Relaxed structures from a DFT study of Rh on C's site in C (Fd-3m)

They can include metastable forms and reference structures, such as a clean host or a free molecule. Learned potentials proposed many of the starting structures, and made any amorphous part.

A periodic cell (C255Rh, net moment 1 μB), relaxed in DD-r2SCAN (17.3% exact exchange):
256
Lattice="-7.0916 7.0916 7.0916 7.0916 -7.0916 7.0916 7.0916 7.0916 -7.0916" pbc="T T T"
C 6.207 6.202 -6.19
C 7.091 5.318 -5.312
C 5.32 7.089 -5.31
C 6.201 4.43 -4.426
C 4.43 6.202 -4.425
C 3.545 3.542 -3.54
C 7.083 3.55 -3.544
C 5.316 5.318 -3.542
C 3.545 7.09 -3.543
C 2.662 2.66 -2.656
C 6.201 2.659 -2.658
C 9.701 2.709 -2.663
C 4.431 4.432 -2.656
C 7.962 4.447 -2.658
C 2.658 6.205 -2.657
C 6.201 6.208 -2.657
C 4.433 7.976 -2.658
C 2.669 9.741 -2.659
C 3.547 1.773 -1.771
C 7.087 1.774 -1.773
C 10.579 1.831 -1.794
C 5.317 3.546 -1.771
C 1.785 3.558 -1.769
C 8.837 3.572 -1.776
C 3.548 5.321 -1.771
C 7.083 5.326 -1.773
C 1.772 7.09 -1.773
C 5.317 7.092 -1.772
C 3.549 8.86 -1.774
C 1.79 10.619 -1.775
C 2.665 0.888 -0.883
C 0.914 2.685 -0.88
C 4.433 2.659 -0.886
C 7.971 2.663 -0.888
C 2.666 4.439 -0.886
C 6.202 4.433 -0.886
C 4.432 6.206 -0.887
C 2.658 7.977 -0.889
C 6.203 7.977 -0.887
C 0.043 0.007 0.044
C 3.548 0.001 0.001
C 7.089 0 0
C 10.61 -0.019 0.038
C 1.787 1.778 0.01
C 5.319 1.77 -0.002
C 8.861 1.772 0
C 3.549 3.548 0.001
C 7.089 3.544 -0.002
C 0.006 3.557 0.007
C 1.774 5.321 -0.001
C 5.318 5.319 -0.001
C 3.544 7.092 -0.003
C 7.09 7.091 -0.001
C 1.767 8.864 -0.007
C 0 10.631 0.001
C 2.664 -0.883 0.889
C 6.204 -0.885 0.886
C 9.724 -0.892 0.915
C 0.92 0.887 0.922
C 4.434 0.887 0.887
C 7.974 0.884 0.888
C 11.527 0.882 0.899
C -0.882 2.685 0.915
C 2.667 2.663 0.892
C 6.204 2.652 0.88
C 9.753 2.656 0.885
C 0.889 4.438 0.891
C 4.433 4.431 0.884
C 7.981 4.428 0.881
C 2.655 6.207 0.881
C 6.206 6.204 0.883
C 0.87 7.977 0.872
C 4.428 7.981 0.879
C 2.652 9.757 0.874
C 0.884 11.525 0.886
C 1.745 7.095 1.747
C 3.546 -1.766 1.769
C 7.088 -1.772 1.775
C 10.631 -1.782 1.788
C 1.79 0.003 1.792
C 5.319 0.001 1.773
C 8.851 -0.003 1.787
C 0.008 1.778 1.788
C 3.55 1.773 1.777
C 7.091 1.769 1.771
C 10.638 1.771 1.777
C 1.776 3.549 1.777
C 5.321 3.532 1.761
C 8.867 3.542 1.771
C -1.771 3.558 1.787
C -0.002 5.321 1.775
C 3.546 5.32 1.771
C 7.097 5.312 1.762
C -1.775 7.09 1.773
C 5.317 7.093 1.768
C -0.008 8.864 1.769
C 3.533 8.876 1.75
C -1.777 10.619 1.792
C 1.768 10.642 1.769
C 6.21 4.404 2.634
C 2.609 7.982 2.611
C 6.202 -2.654 2.656
C 9.746 -2.664 2.668
C 2.652 -2.647 2.654
C 0.888 -0.883 2.666
C 4.432 -0.884 2.66
C 7.97 -0.887 2.667
C -0.884 0.888 2.666
C 2.669 0.887 2.67
C 6.205 0.885 2.66
C 9.75 0.883 2.663
C -2.657 2.66 2.663
C 0.89 2.663 2.668
C 4.434 2.656 2.659
C 7.982 2.651 2.656
C -0.887 4.439 2.667
C 2.661 4.434 2.663
C -2.659 6.205 2.66
C 0.88 6.207 2.656
C 4.431 6.21 2.651
C -0.89 7.977 2.66
C 6.199 7.978 2.651
C -2.661 9.74 2.67
C 0.873 9.757 2.654
C 3.533 -3.523 3.535
C 7.09 -3.543 3.547
C 1.767 -1.766 3.547
C 5.317 -1.769 3.545
C 7.088 -0.001 3.549
C -1.772 1.773 3.549
C 5.319 1.77 3.547
C 8.867 1.768 3.546
C -3.542 3.542 3.546
C 3.547 3.543 3.548
C 7.1 3.531 3.541
C -1.773 5.321 3.549
C 1.769 5.319 3.547
C 5.337 5.282 3.52
C -3.544 7.09 3.547
C -0.005 7.092 3.545
C 3.487 7.113 3.489
C 1.749 8.876 3.535
C 8.861 -1.774 3.55
C -0.001 0.001 3.55
C 3.549 0.002 3.551
C 1.776 1.773 3.552
C -0.001 3.548 3.55
C -1.776 8.86 3.551
C 4.188 8.221 4.19
C 6.354 6.055 4.325
C 6.199 -4.423 4.433
C 4.428 -2.652 4.429
C 7.978 -2.657 4.435
C 2.658 -0.884 4.434
C 6.203 -0.886 4.434
C 0.886 0.887 4.435
C 4.433 0.885 4.435
C 7.977 0.884 4.433
C -0.887 2.659 4.434
C 2.658 2.656 4.436
C 6.207 2.653 4.431
C -2.658 4.432 4.433
C 0.883 4.431 4.435
C 4.436 4.42 4.437
C 8.012 4.397 4.432
C -4.427 6.202 4.431
C -0.888 6.206 4.434
C 2.649 6.21 4.433
C -2.659 7.976 4.435
C 0.878 7.981 4.429
Rh 5.242 7.167 5.244
C 7.127 -5.292 5.338
C 5.317 -3.54 5.318
C 3.544 -1.769 5.319
C 7.09 -1.772 5.319
C 1.772 0.001 5.32
C 5.317 0 5.319
C -0.004 1.77 5.32
C 3.545 1.77 5.321
C 7.091 1.769 5.318
C -1.773 3.546 5.318
C 1.76 3.532 5.322
C 5.32 3.537 5.322
C -3.543 5.318 5.318
C -0.002 5.319 5.319
C 3.518 5.282 5.338
C 7.134 5.275 5.312
C -5.311 7.089 5.322
C -1.774 7.092 5.319
C 1.766 7.093 5.318
C 4.431 -4.423 6.201
C 2.655 -2.654 6.203
C 6.206 -2.656 6.207
C 0.884 -0.885 6.205
C 4.432 -0.886 6.204
C 7.976 -0.886 6.204
C 2.658 0.885 6.206
C 6.201 0.884 6.202
C -2.659 2.659 6.203
C 0.879 2.652 6.206
C 4.43 2.653 6.209
C 7.979 2.654 6.202
C -4.428 4.43 6.202
C -0.888 4.433 6.204
C 2.632 4.404 6.211
C 6.207 4.417 6.209
C -6.191 6.202 6.209
C -2.658 6.208 6.202
C 0.882 6.204 6.207
C -0.888 7.977 6.204
C 2.649 7.978 6.201
C 6.354 -6.098 6.356
C 4.324 6.055 6.356
C 5.337 -5.292 7.129
C 3.546 -3.544 7.091
C 1.774 -1.772 7.09
C 5.318 -1.772 7.092
C 3.548 -0.001 7.089
C 7.083 0 7.085
C -1.775 1.774 7.089
C 1.77 1.769 7.093
C 5.316 1.769 7.093
C -0.004 3.544 7.091
C 3.54 3.531 7.101
C -3.546 3.55 7.085
C -5.313 5.318 7.093
C -1.774 5.326 7.085
C 1.761 5.312 7.099
C 5.31 5.275 7.136
C 4.433 -2.657 7.98
C 2.666 -0.887 7.972
C 6.202 -0.886 7.978
C 0.887 0.884 7.976
C 4.431 0.884 7.979
C -0.89 2.663 7.973
C 2.655 2.651 7.984
C 6.201 2.654 7.981
C -2.66 4.447 7.964
C 0.879 4.428 7.982
C 4.431 4.397 8.014
C -1.777 3.572 8.839
C 3.549 -1.774 8.863
C 1.785 -0.003 8.853
C -0.002 1.772 8.863
C 3.545 1.768 8.869
C 1.769 3.542 8.869
C 2.667 -2.664 9.748
C 0.914 -0.892 9.726
C -2.665 2.709 9.702
C 2.662 0.883 9.751
C 0.883 2.656 9.754
C 1.787 -1.782 10.633
C 0.036 -0.019 10.612
C -1.796 1.831 10.58
C 1.775 1.771 10.64
C 0.898 0.882 11.529

A periodic cell (C255Rh, charge -1), relaxed in DD-r2SCAN (17.3% exact exchange):
256
Lattice="-7.0916 7.0916 7.0916 7.0916 -7.0916 7.0916 7.0916 7.0916 -7.0916" pbc="T T T"
C 7.078 5.329 -5.32
C 6.198 4.436 -4.432
C 4.43 6.207 -4.431
C 3.547 3.546 -3.544
C 7.083 3.55 -3.546
C 5.314 5.322 -3.544
C 3.548 7.095 -3.543
C 2.664 2.659 -2.657
C 9.73 2.675 -2.661
C 4.431 4.433 -2.658
C 7.963 4.443 -2.661
C 2.665 6.212 -2.657
C 6.199 6.21 -2.658
C 4.432 7.979 -2.656
C 2.663 9.746 -2.658
C 3.548 1.773 -1.773
C 7.087 1.772 -1.773
C 10.613 1.765 -1.757
C 1.781 3.549 -1.768
C 5.318 3.541 -1.777
C 8.852 3.549 -1.772
C 3.547 5.322 -1.769
C 7.085 5.318 -1.775
C 1.775 7.094 -1.769
C 5.317 7.093 -1.769
C 3.546 8.864 -1.769
C 2.664 0.888 -0.885
C 6.203 0.888 -0.886
C 9.728 0.889 -0.869
C 0.907 2.657 -0.869
C 4.432 2.658 -0.886
C 7.971 2.658 -0.885
C 2.663 4.435 -0.882
C 6.202 4.42 -0.895
C 0.888 6.21 -0.882
C 4.434 6.205 -0.882
C 2.658 7.981 -0.882
C 3.544 0.008 -0.002
C 7.088 0.001 0.003
C 10.633 -0.004 0.005
C 1.782 1.777 0.009
C 5.318 1.773 0.001
C 8.853 1.769 0.009
C 0.003 3.55 0.005
C 3.547 3.545 0.003
C 7.091 3.538 -0.002
C 1.775 5.322 0.004
C 5.324 5.296 -0.016
C -0.002 7.094 0.003
C 3.549 7.096 0.014
C 1.749 8.871 -0.016
C 2.649 -0.87 0.882
C 6.201 -0.88 0.886
C 9.748 -0.888 0.89
C 13.29 -0.884 0.886
C 0.883 0.892 0.886
C 4.431 0.89 0.887
C 7.972 0.886 0.892
C 11.522 0.885 0.886
C -0.887 2.66 0.886
C 2.663 2.659 0.892
C 6.204 2.656 0.887
C 9.752 2.653 0.886
C 0.887 4.434 0.89
C 4.434 4.426 0.886
C 7.986 4.416 0.882
C -0.888 6.21 0.892
C 2.661 6.208 0.895
C 6.215 6.16 0.854
C 0.879 7.981 0.886
C 4.442 7.989 0.904
C 2.613 9.762 0.854
C 0.869 11.533 0.882
C 7.087 -1.768 1.777
C 10.637 -1.774 1.776
C 3.522 -1.743 1.769
C 1.761 0.013 1.772
C 5.316 0.005 1.774
C 8.863 0 1.776
C 12.406 0.003 1.772
C -0.004 1.776 1.772
C 3.546 1.775 1.776
C 7.089 1.77 1.776
C 10.639 1.769 1.772
C -1.771 3.543 1.772
C 1.773 3.545 1.776
C 5.32 3.541 1.774
C 8.874 3.533 1.772
C -0.001 5.319 1.776
C 3.548 5.313 1.777
C 7.113 5.288 1.769
C 5.363 7.025 1.751
C -1.771 7.093 1.776
C 1.767 7.095 1.777
C -0.006 8.866 1.774
C 3.478 8.909 1.751
C -1.777 10.636 1.776
C 1.741 10.66 1.769
C 9.754 -2.658 2.662
C 2.583 -2.584 2.667
C 6.195 -2.643 2.663
C 0.858 -0.86 2.661
C 4.424 -0.875 2.658
C 7.979 -0.883 2.662
C -0.894 0.893 2.661
C 2.654 0.893 2.66
C 6.204 0.888 2.661
C 9.752 0.885 2.661
C -2.654 2.653 2.661
C 0.883 2.66 2.661
C 4.432 2.658 2.661
C 7.981 2.653 2.66
C -0.887 4.43 2.661
C 2.656 4.428 2.662
C 6.211 4.42 2.658
C -2.654 6.201 2.66
C 0.881 6.203 2.662
C 4.44 6.189 2.663
C -0.889 7.978 2.661
C 2.642 7.987 2.663
C -2.659 9.75 2.661
C 0.873 9.758 2.658
C 3.45 -3.451 3.531
C 5.31 -1.762 3.549
C 8.875 -1.761 3.549
C 1.726 -1.728 3.543
C -0.016 0.015 3.546
C 3.54 0.008 3.546
C 7.091 0.002 3.548
C -1.774 1.773 3.548
C 1.769 1.776 3.547
C 5.318 1.773 3.545
C 8.866 1.77 3.547
C -3.532 3.531 3.546
C -0.004 3.543 3.548
C 3.544 3.544 3.548
C 7.095 3.538 3.546
C -1.771 5.316 3.547
C 1.76 5.307 3.549
C 5.325 5.308 3.549
C -3.539 7.087 3.546
C -0.003 7.091 3.548
C -1.774 8.864 3.545
C 1.761 8.872 3.549
C 7.116 -3.521 3.562
C 3.519 7.066 3.562
C 4.416 -2.639 4.431
C 7.999 -2.638 4.433
C 2.648 -0.873 4.431
C 6.204 -0.881 4.434
C 0.881 0.892 4.434
C 4.432 0.89 4.43
C 7.978 0.887 4.434
C -0.889 2.658 4.436
C 2.657 2.659 4.434
C 6.203 2.656 4.43
C -2.655 4.428 4.434
C 0.879 4.426 4.434
C 4.432 4.427 4.434
C 7.988 4.418 4.431
C -4.419 6.194 4.431
C -0.888 6.204 4.434
C 2.636 6.183 4.433
C 6.22 6.185 4.431
C -2.657 7.979 4.43
C 0.88 7.979 4.434
C -0.891 9.75 4.43
C 6.296 -4.341 4.53
C 4.339 7.886 4.53
C 7.114 -5.311 5.335
C 5.326 -3.522 5.335
C 3.541 -1.762 5.319
C 7.094 -1.764 5.323
C 1.773 0.005 5.317
C 5.318 0.003 5.319
C -0.002 1.774 5.323
C 3.55 1.773 5.315
C 7.085 1.773 5.315
C -1.773 3.544 5.323
C 1.768 3.543 5.322
C 5.317 3.543 5.319
C 8.863 3.541 5.317
C -3.542 5.319 5.317
C -0.004 5.315 5.322
C 3.541 5.309 5.323
C 7.094 5.308 5.319
C -5.309 7.088 5.319
C -1.774 7.097 5.315
C 1.763 7.088 5.323
C 5.309 7.068 5.335
C 4.432 -4.433 6.202
C 2.658 -2.659 6.203
C 6.202 -2.638 6.223
C 0.89 -0.891 6.199
C 4.433 -0.881 6.207
C -0.885 0.884 6.209
C 2.67 0.888 6.196
C 6.203 0.888 6.205
C -2.663 2.662 6.209
C 0.886 2.656 6.21
C 4.432 2.658 6.205
C 7.965 2.658 6.196
C -4.438 4.436 6.199
C -0.891 4.433 6.21
C 2.656 4.427 6.209
C 6.203 4.427 6.207
C -2.659 6.217 6.196
C 0.88 6.203 6.209
C 4.433 6.184 6.223
C 7.088 -7.089 7.089
C 5.318 -5.319 7.089
C 3.548 -3.549 7.089
C 1.778 -1.779 7.09
C 5.321 -1.763 7.101
C 0.01 -0.012 7.081
C 3.553 -0.001 7.089
C -1.774 1.773 7.102
C 1.795 1.767 7.076
C 5.318 1.773 7.092
C -0.005 3.542 7.105
C 3.546 3.543 7.094
C 7.082 3.546 7.089
C -3.558 3.557 7.081
C -5.326 5.324 7.09
C -1.78 5.341 7.076
C 1.769 5.316 7.096
C 5.314 5.308 7.101
C 0.931 0.876 7.945
C -2.671 4.478 7.945
C 4.437 -2.662 7.978
C 2.675 -0.896 7.974
C 4.434 0.886 7.979
C -0.898 2.649 7.995
C 2.665 2.656 7.977
C 6.201 2.659 7.979
C 0.883 4.43 7.986
C 4.431 4.427 7.984
C 0.065 1.728 8.842
C -1.819 3.612 8.842
C 3.558 -1.784 8.864
C 1.802 -0.022 8.86
C 3.55 1.771 8.865
C 1.777 3.543 8.869
C -0.618 0.617 9.614
C -2.93 2.929 9.615
C 2.685 -2.686 9.753
C 0.961 -0.962 9.759
C 2.67 0.879 9.75
C 0.901 2.65 9.755
Rh -1.774 1.773 10.397
C 1.817 -1.818 10.635
C 0.093 -0.095 10.623
C 1.783 1.765 10.641
C 0.905 0.871 11.522
C 0.885 -0.886 13.294
C -0.888 0.887 13.294

A periodic cell (C255Rh, charge +1), relaxed in r2SCAN:
256
Lattice="-7.1201 7.1201 7.1201 7.1201 -7.1201 7.1201 7.1201 7.1201 -7.1201" pbc="T T T"
C 6.226 6.228 -6.225
C 7.114 5.343 -5.339
C 5.338 7.119 -5.336
C 6.227 4.45 -4.449
C 4.449 6.23 -4.447
C 3.562 3.56 -3.559
C 7.116 3.56 -3.561
C 5.339 5.34 -3.56
C 3.563 7.124 -3.559
C 2.676 2.673 -2.667
C 4.451 4.45 -2.67
C 8.004 4.451 -2.673
C 2.678 6.239 -2.669
C 6.229 6.23 -2.672
C 4.45 8.012 -2.671
C 3.562 1.781 -1.779
C 7.116 1.779 -1.779
C 1.796 3.569 -1.771
C 5.34 3.556 -1.783
C 8.895 3.56 -1.78
C 3.564 5.343 -1.78
C 7.119 5.337 -1.784
C 1.782 7.125 -1.78
C 5.34 7.119 -1.783
C 3.558 8.901 -1.783
C 10.638 1.766 -1.739
C 2.673 0.893 -0.888
C 6.227 0.89 -0.89
C 9.755 0.882 -0.855
C 0.923 2.678 -0.855
C 4.451 2.67 -0.89
C 8.004 2.667 -0.888
C 6.23 4.441 -0.899
C 2.678 4.455 -0.884
C 0.894 6.24 -0.884
C 4.452 6.228 -0.894
C 2.667 8.013 -0.894
C -0.001 0 0.005
C 3.559 0.005 -0.003
C 7.114 0 0.003
C 10.67 -0.009 0.017
C 1.795 1.783 0.016
C 5.339 1.78 0
C 8.883 1.777 0.016
C 0.007 3.569 0.017
C 3.564 3.56 0.003
C 7.119 3.555 -0.003
C 1.783 5.344 0.004
C 5.342 5.324 -0.015
C -0.001 7.125 0.003
C 3.559 7.12 -0.004
C 1.763 8.903 -0.015
C 2.664 -0.88 0.885
C 6.226 -0.886 0.889
C 9.784 -0.895 0.9
C 0.89 0.893 0.895
C 4.449 0.892 0.89
C 8 0.889 0.899
C 11.566 0.887 0.898
C -0.888 2.673 0.898
C 2.678 2.671 0.899
C 6.229 2.668 0.89
C 9.787 2.667 0.895
C 4.452 4.446 0.889
C 8.014 4.44 0.885
C 0.894 4.455 0.9
C -0.89 6.239 0.899
C 2.671 6.232 0.893
C 6.237 6.196 0.856
C 0.884 8.013 0.889
C 4.451 8.012 0.876
C 2.635 9.798 0.856
C 0.879 11.575 0.885
C 5.352 7.08 1.74
C 3.518 8.913 1.74
C 3.55 -1.763 1.772
C 7.119 -1.776 1.781
C 10.679 -1.783 1.785
C 1.776 0.005 1.781
C 5.338 0.003 1.78
C 8.896 0 1.785
C -0.001 1.781 1.784
C 3.563 1.781 1.784
C 7.115 1.779 1.784
C 10.678 1.779 1.784
C -1.78 3.56 1.784
C 1.782 3.56 1.785
C 5.34 3.557 1.78
C 8.902 3.555 1.781
C -0.001 5.343 1.785
C 3.559 5.336 1.781
C 7.127 5.323 1.772
C -1.78 7.124 1.784
C 1.775 7.12 1.781
C -0.005 8.901 1.78
C -1.782 10.676 1.784
C 1.762 10.689 1.772
C 6.227 -2.655 2.673
C 9.793 -2.669 2.674
C 2.635 -2.636 2.662
C 0.88 -0.881 2.67
C 4.446 -0.883 2.668
C 8.01 -0.886 2.674
C -0.893 0.891 2.672
C 2.669 0.892 2.671
C 6.227 0.891 2.672
C 9.789 0.89 2.673
C -2.67 2.668 2.672
C 0.889 2.67 2.673
C 4.45 2.668 2.672
C 8.009 2.668 2.671
C 2.667 4.446 2.674
C 6.232 4.443 2.668
C -0.891 4.45 2.673
C -2.669 6.23 2.671
C 0.884 6.228 2.674
C 4.451 6.215 2.673
C -0.893 8.012 2.672
C 2.654 8.012 2.673
C -2.67 9.788 2.672
C 0.881 9.793 2.668
C 3.518 -3.52 3.547
C 7.159 -3.52 3.574
C 1.763 -1.764 3.558
C 5.339 -1.77 3.56
C 8.915 -1.764 3.563
C -0.005 0.004 3.559
C 3.558 0.003 3.559
C 7.119 0.003 3.561
C -1.781 1.78 3.56
C 1.779 1.78 3.56
C 5.339 1.78 3.56
C 8.899 1.78 3.56
C -3.557 3.556 3.559
C -0.005 3.556 3.561
C 3.558 3.557 3.561
C 7.119 3.557 3.559
C -1.781 5.34 3.56
C 1.763 5.324 3.563
C 5.339 5.33 3.56
C -3.558 7.119 3.559
C -0.005 7.119 3.561
C 3.518 7.079 3.574
C -1.781 8.9 3.56
C 1.769 8.9 3.56
C 4.451 -2.655 4.448
C 2.667 -0.886 4.447
C 0.889 0.89 4.448
C 4.45 0.891 4.449
C -0.893 2.668 4.449
C 6.227 2.668 4.449
C 9.789 2.67 4.448
C 8.01 4.446 4.447
C -2.671 4.45 4.448
C -4.447 6.228 4.447
C 6.227 6.215 4.448
C -2.67 8.012 4.449
C -0.893 9.788 4.449
C 2.654 9.788 4.448
C 8.043 -2.636 4.459
C 6.232 -0.883 4.453
C 8.009 0.892 4.45
C 2.669 2.668 4.45
C 0.88 4.441 4.451
C 4.446 4.443 4.453
C -0.893 6.23 4.45
C 2.635 6.196 4.459
C 0.881 8.007 4.453
C 6.389 -4.29 4.61
C 4.289 7.85 4.61
C 3.559 -1.776 5.34
C 7.127 -1.763 5.349
C 1.782 0 5.336
C 5.34 0.003 5.341
C -0.001 1.779 5.337
C 3.563 1.779 5.337
C 7.115 1.781 5.337
C -1.782 3.56 5.337
C 1.776 3.555 5.34
C 5.338 3.557 5.341
C 8.896 3.56 5.336
C -3.561 5.343 5.336
C -0.006 5.337 5.34
C 3.55 5.323 5.349
C 7.119 5.336 5.34
C -5.337 7.12 5.34
C -1.782 7.124 5.337
C 1.762 7.111 5.349
C 7.159 -5.327 5.381
C 5.352 -3.52 5.381
C 5.325 7.079 5.381
C 6.227 -6.228 6.245
C 4.451 -4.452 6.245
C 2.671 -2.673 6.228
C 0.894 -0.895 6.221
C 4.452 -0.886 6.232
C -0.888 0.887 6.223
C 2.678 0.889 6.222
C 6.229 0.892 6.231
C -2.674 2.673 6.223
C 0.89 2.667 6.226
C 4.449 2.668 6.231
C 8 2.671 6.222
C 2.664 4.44 6.236
C 6.226 4.446 6.232
C -4.457 4.455 6.221
C -0.894 4.451 6.226
C -2.672 6.239 6.222
C 0.879 6.225 6.236
C 6.237 -2.636 6.265
C 4.441 6.196 6.265
C 5.339 -5.34 7.13
C 3.559 -3.56 7.125
C 1.783 -1.784 7.117
C 5.342 -1.764 7.136
C 0.007 -0.009 7.104
C 3.564 0 7.117
C -1.781 1.78 7.111
C 1.795 1.777 7.105
C 5.339 1.78 7.12
C -3.57 3.569 7.104
C -0.001 3.56 7.116
C 3.559 3.555 7.123
C 7.114 3.56 7.117
C -5.345 5.344 7.117
C 1.775 5.336 7.124
C 5.336 5.324 7.136
C -1.784 5.356 7.105
C 4.452 -2.669 8.015
C 2.679 -0.895 8.005
C 0.923 0.882 7.976
C 4.451 0.89 8.01
C -0.893 2.668 7.996
C 2.673 2.667 8.009
C 6.227 2.67 8.01
C 0.886 4.448 8.013
C 4.448 4.441 8.019
C -2.679 4.484 7.976
C 3.564 -1.783 8.901
C 1.796 -0.009 8.892
C 0.039 1.766 8.86
C 3.562 1.779 8.9
C -1.795 3.6 8.86
C 1.783 3.56 8.901
C -0.731 0.73 9.631
C -2.831 2.83 9.631
C 2.678 -2.679 9.79
C 0.923 -0.924 9.782
C 2.676 0.887 9.788
C 0.904 2.668 9.793
C 1.795 -1.796 10.678
C 0.039 -0.041 10.667
Rh -1.781 1.78 10.681
C 1.789 1.78 10.68
C 0.904 0.892 11.568
C 0.886 -0.888 13.348
